Relaxed point defects in Ir3Si5 (P21/c)

Each is one defect in a periodic cell, named by the atoms that it adds and removes. Nearby atoms may have rearranged, and its site needn't be the most stable one. Unless it was free, the lattice is the bulk crystal's, which may come from another functional.

Ru in place of one Ir atom (Ir47RuSi80, charge -3), relaxed in r2SCAN:
128
Lattice="-5.1598 0 10.3474 -12.8536 0 0.0011 0 -14.2235 0" pbc="T T T"
Ir -7.954 -9.454 0.069
Ir -1.534 -9.448 0.069
Si -10.64 -0.88 0.107
Si -4.218 -0.886 0.079
Si -7.237 -4.88 0.712
Si -8.478 -7.265 0.795
Si -2.04 -7.249 0.822
Si -0.822 -4.929 0.75
Si -13.017 -12.073 0.948
Si -6.59 -12.088 0.945
Ir -4.249 -12.816 1.145
Ir -10.612 -8.437 1.062
Ir -4.187 -8.443 1.074
Si -7.886 -1.605 1.124
Si -1.443 -1.606 1.125
Ir -10.674 -12.806 1.161
Ir -5.605 -2.366 1.35
Ir -12.008 -2.354 1.383
Si -9.636 -10.628 1.497
Si -3.204 -10.633 1.498
Si -11.622 -6.303 1.705
Si -5.155 -6.312 1.723
Si -6.455 -8.662 1.782
Si -12.9 -8.618 1.802
Si -10.306 -4 2.009
Si -3.855 -3.977 1.959
Si -12.251 -0.162 2.13
Si -5.826 -0.172 2.109
Ir -8.115 -13.597 2.354
Ir -1.683 -13.587 2.356
Ir -8.005 -3.591 2.521
Ir -1.572 -3.561 2.51
Ir -13.858 -10.69 2.658
Ir -7.434 -10.698 2.657
Ru -13.724 -6.492 2.806
Ir -7.334 -6.503 2.819
Si -9.626 -7.279 3.043
Si -3.139 -7.246 3.075
Si -11.569 -11.086 3.181
Si -5.137 -11.092 3.188
Si -8.977 -1.553 3.392
Si -2.533 -1.505 3.408
Si -10.264 -13.408 3.47
Si -3.843 -13.409 3.464
Si -12.242 -3.547 3.677
Si -5.807 -3.537 3.653
Ir -9.851 -9.466 3.805
Ir -3.419 -9.478 3.799
Si -13.989 -8.657 4.038
Ir -4.806 -5.763 4.031
Ir -11.173 -5.706 4.028
Si -7.57 -8.714 4.054
Ir -11.238 -1.318 4.096
Ir -4.851 -1.3 4.069
Si -8.842 -4.984 4.236
Si -2.642 -4.61 4.352
Si -13.385 -0.144 4.4
Si -6.959 -0.147 4.385
Si -14.619 -11.967 4.476
Si -8.178 -11.992 4.472
Si -11.253 -7.979 5.085
Si -4.798 -8.009 5.084
Ir -13.852 -2.345 5.115
Ir -7.479 -2.341 5.109
Ir -10.53 -11.884 5.243
Ir -4.118 -11.898 5.244
Si -13.31 -6.19 5.196
Si -6.805 -6.224 5.277
Si -3.464 -2.756 5.529
Si -9.827 -2.236 5.879
Si -11.052 -14.073 5.959
Si -4.58 -14.133 5.972
Si -15.595 -9.245 6.112
Si -9.185 -9.229 6.115
Ir -13.188 -12.891 6.245
Ir -6.751 -12.907 6.246
Ir -13.266 -8.527 6.342
Ir -6.841 -8.522 6.33
Si -10.464 -5.496 6.297
Si -4.019 -5.542 6.319
Ir -14.554 -4.739 6.62
Ir -8.175 -4.742 6.562
Si -12.213 -10.695 6.665
Si -5.782 -10.7 6.67
Si -14.246 -0.831 6.864
Si -7.74 -0.809 6.88
Si -15.465 -12.68 6.959
Si -9.023 -12.663 6.955
Si -12.859 -3.104 7.18
Si -6.444 -3.112 7.181
Si -14.818 -6.938 7.306
Si -8.408 -6.939 7.303
Ir -10.7 -7.728 7.531
Ir -4.266 -7.748 7.54
Ir -10.57 -3.513 7.707
Ir -4.154 -3.503 7.692
Ir -16.439 -10.633 7.826
Ir -10.011 -10.629 7.824
Ir -9.894 -0.61 7.988
Ir -16.321 -0.574 8.052
Si -12.209 -14.051 8.206
Si -5.755 -14.046 8.224
Si -14.138 -10.227 8.341
Si -7.713 -10.217 8.349
Si -12.843 -7.916 8.649
Si -6.413 -7.915 8.649
Si -11.562 -5.55 8.568
Si -5.135 -5.531 8.569
Si -14.811 -3.569 8.859
Si -8.367 -3.585 8.866
Ir -12.416 -11.858 8.975
Ir -5.995 -11.853 8.975
Si -16.56 -12.606 9.23
Si -10.139 -12.616 9.218
Ir -13.764 -1.387 9.205
Ir -7.337 -1.393 9.198
Ir -13.82 -5.783 9.304
Ir -7.408 -5.793 9.271
Si -11.433 -2.113 9.39
Si -4.973 -2.111 9.401
Si -17.2 -9.343 9.648
Si -10.761 -9.348 9.647
Si -15.969 -6.954 9.559
Si -9.538 -6.972 9.566
Si -13.804 -13.323 10.259
Si -7.365 -13.328 10.264
Ir -16.477 -4.764 10.283
Ir -10.045 -4.782 10.282

Ru in place of one Ir atom (Ir95RuSi160, charge -1), relaxed in r2SCAN:
256
Lattice="-11.5866 0 10.348 14.1206 0 10.3457 1.267 14.2235 10.3469" pbc="T T T"
Ir -1.692 0.611 2.352
Si 1.287 3.134 3.172
Si 2.587 0.807 3.464
Si -1.758 2.244 4.467
Ir 2.317 2.336 5.234
Si -4.624 0.146 5.962
Si 1.803 0.147 5.961
Si 3.679 4.989 6.113
Ir -0.334 1.327 6.244
Ir 6.092 1.328 6.242
Ir -0.404 5.703 6.329
Si 0.644 3.529 6.66
Si -2.605 1.556 6.95
Si 3.821 1.555 6.95
Ir 2.158 6.495 7.53
Ir -3.582 3.591 7.818
Ir 2.845 3.59 7.82
Si -5.765 0.171 8.224
Si 0.663 0.171 8.225
Si 7.089 0.173 8.223
Si -1.286 3.991 8.34
Si 5.14 3.989 8.341
Si 0.008 6.305 8.638
Si 1.292 8.666 8.568
Ir -5.994 2.363 8.969
Ir 0.434 2.363 8.972
Ir 6.86 2.364 8.97
Si -3.708 1.611 9.22
Si 2.719 1.61 9.221
Si 9.147 1.611 9.22
Ir -0.978 8.439 9.279
Si 1.427 12.096 9.404
Si -4.335 4.875 9.638
Si 2.089 4.873 9.64
Si 8.516 4.87 9.64
Si -3.115 7.259 9.556
Si 3.31 7.258 9.56
Si -7.372 0.89 10.257
Si -0.944 0.889 10.258
Si 5.482 0.891 10.257
Si 11.91 0.892 10.257
Ir 2.796 9.448 10.288
Ir -6.685 4.771 10.407
Ir -0.263 4.772 10.408
Ir 6.16 4.772 10.407
Si -0.776 6.963 11.134
Si 5.65 6.962 11.135
Si 0.444 9.349 11.053
Si -5.324 2.127 11.289
Si 1.104 2.126 11.291
Si 7.531 2.126 11.29
Ir -2.913 5.783 11.415
Ir 3.511 5.782 11.417
Ir 9.932 5.775 11.413
Ir -9.41 1.399 11.497
Ir -2.984 1.4 11.498
Ir 3.444 1.401 11.498
Ir 9.869 1.398 11.497
Si -0.187 12.611 11.474
Ir 2.098 11.857 11.724
Si -8.365 3.582 11.834
Si -1.935 3.58 11.834
Si 4.489 3.58 11.835
Si 10.918 3.582 11.835
Si -5.185 5.556 12.123
Si 1.241 5.555 12.124
Si 7.667 5.553 12.123
Si -3.903 7.916 12.054
Si 2.523 7.916 12.056
Si 8.957 7.909 12.06
Si -2.606 10.233 12.35
Si 3.819 10.232 12.351
Si 1.869 14.05 12.469
Ir -6.85 0.614 12.701
Ir -0.423 0.619 12.7
Ir 6.003 0.613 12.7
Ir -0.311 10.63 12.875
Ir 6.114 10.631 12.875
Ir -6.164 3.521 12.995
Ir 0.263 3.522 12.995
Ir 6.687 3.52 12.994
Ir 13.114 3.52 12.994
Ir -6.048 7.724 13.166
Ir 0.375 7.725 13.168
Ir 6.799 7.725 13.166
Si -8.35 6.941 13.392
Si -1.918 6.937 13.396
Si 4.508 6.937 13.398
Si 10.965 6.944 13.39
Si -3.867 3.123 13.518
Si 2.559 3.122 13.519
Si 8.986 3.127 13.517
Si -1.289 12.666 13.744
Si 5.137 12.667 13.744
Si -2.57 0.803 13.813
Si 3.855 0.8 13.814
Si 10.284 0.805 13.812
Si -4.538 10.691 14.033
Si 1.888 10.693 14.034
Si 8.316 10.691 14.034
Ir -8.574 4.748 14.145
Ir -2.146 4.746 14.145
Ir 4.28 4.746 14.146
Ir 10.704 4.745 14.142
Si -6.291 5.503 14.394
Si 0.141 5.5 14.396
Si 6.567 5.5 14.394
Si 12.997 5.534 14.375
Ir -3.491 8.511 14.372
Ir 2.934 8.512 14.373
Ir 9.354 8.51 14.372
Ir -3.56 12.893 14.453
Ir 2.866 12.895 14.45
Si -7.578 9.237 14.58
Si -1.153 9.237 14.579
Si 5.274 9.236 14.581
Si 0.728 14.077 14.733
Si 7.156 14.075 14.733
Si -6.919 2.238 14.814
Si -0.491 2.236 14.814
Si 5.935 2.235 14.814
Si -9.963 6.225 15.426
Si -3.525 6.219 15.432
Si 2.903 6.22 15.434
Si 9.333 6.222 15.425
Ir -6.211 11.885 15.46
Ir 0.216 11.887 15.46
Ir 6.642 11.887 15.46
Ir -2.844 2.335 15.581
Ir 3.583 2.335 15.582
Ir 10.009 2.334 15.582
Si -5.531 8.002 15.609
Si 0.896 8.003 15.612
Si 7.324 8.002 15.611
Si 13.735 7.997 15.585
Si -2.136 11.984 16.229
Si 4.289 11.986 16.228
Si 10.721 11.979 16.224
Si -3.356 0.146 16.309
Si 3.069 0.145 16.308
Si -1.474 4.986 16.464
Si 4.951 4.986 16.464
Si 11.382 4.984 16.453
Ir 0.932 1.329 16.59
Ir 7.358 1.326 16.589
Si -9.195 8.722 16.645
Si -2.768 8.72 16.649
Si 10.092 8.725 16.638
Ir -5.563 5.709 16.67
Ir 0.865 5.711 16.672
Ir 7.291 5.709 16.67
Si 3.656 8.721 16.652
Ir -6.905 9.476 16.901
Ir -0.484 9.476 16.895
Ir 5.944 9.476 16.897
Ir 12.371 9.481 16.9
Si -4.516 3.53 17.008
Si 1.91 3.53 17.011
Si 8.338 3.53 17.007
Si -6.485 13.417 17.229
Si -0.056 13.417 17.23
Si 6.369 13.418 17.229
Si -1.338 1.556 17.298
Si 5.087 1.556 17.299
Si -5.186 11.098 17.524
Si 1.238 11.097 17.526
Si 7.666 11.098 17.524
Si -7.137 7.285 17.645
Si -0.709 7.285 17.649
Si 5.718 7.285 17.647
Si 12.148 7.287 17.637
Ir -3.004 6.496 17.875
Ir 3.424 6.498 17.875
Ir 9.853 6.496 17.872
Ir -2.89 10.7 18.049
Ir 3.535 10.702 18.047
Ir 9.963 10.703 18.047
Ir -9.315 10.701 18.05
Ir -2.317 3.59 18.166
Ir 4.109 3.592 18.168
Ir -2.205 13.606 18.342
Ir 4.223 13.608 18.342
Ir 10.65 13.609 18.341
Si 1.929 0.173 18.57
Si -0.022 3.993 18.697
Si 6.406 3.99 18.691
Si -3.865 8.664 18.923
Si 2.556 8.67 18.932
Si 8.988 8.666 18.913
Si -5.15 6.305 18.987
Si 1.277 6.307 18.994
Si 7.706 6.306 18.985
Si -7.117 10.639 19.208
Si -0.687 10.637 19.213
Si 5.735 10.641 19.209
Si 12.164 10.641 19.202
Ir 1.7 2.364 19.316
Ir -6.071 12.82 19.545
Ir 0.357 12.821 19.544
Ir 6.784 12.823 19.543
Ir 13.209 12.822 19.543
Si 3.984 1.611 19.568
Ir -6.138 8.438 19.628
Ir 0.283 8.434 19.625
Ir 6.718 8.438 19.624
Si -3.73 12.094 19.753
Si 2.696 12.089 19.757
Si 9.123 12.096 19.751
Si -1.846 7.255 19.912
Si 4.575 7.262 19.911
Si 3.352 4.873 19.996
Ir -2.363 9.447 20.638
Ir 10.491 9.448 20.632
Ir 4.071 9.455 20.632
Ir 1.002 4.77 20.755
Si -8.11 13.33 20.785
Si -1.682 13.328 20.785
Si 4.745 13.329 20.786
Si 11.172 13.331 20.784
Si -4.713 9.345 21.405
Si 1.709 9.31 21.432
Si 8.138 9.347 21.398
Si 0.501 6.968 21.508
Si 6.915 6.96 21.48
Si 2.369 2.134 21.638
Ir 4.783 5.779 21.758
Si -5.346 12.61 21.822
Si 1.082 12.608 21.822
Si 7.507 12.609 21.82
Ir -3.061 11.857 22.072
Ir 3.371 11.859 22.073
Ir 9.795 11.857 22.071
Si 3.769 7.912 22.404
Si 2.495 5.588 22.487
Si -1.339 10.228 22.707
Si 5.086 10.224 22.702
Si -3.289 14.048 22.819
Si 3.136 14.048 22.818
Si 9.564 14.049 22.818
Ir 0.953 10.642 23.225
Ir 7.387 10.63 23.219
Ru 1.649 7.736 23.511
Si -0.022 12.668 24.091
Si 6.402 12.661 24.088
Si 3.143 10.677 24.375
Ir 4.211 8.513 24.721
Ir -2.295 12.895 24.801
Ir 4.134 12.891 24.799
Si 0.13 9.208 24.911
Si 1.997 14.075 25.08
Si 8.422 14.073 25.079
Ir 1.485 11.889 25.809
Si 5.556 11.982 26.573
Si 1.211 13.418 27.576
Si 2.51 11.097 27.866
Ir 5.49 13.607 28.689
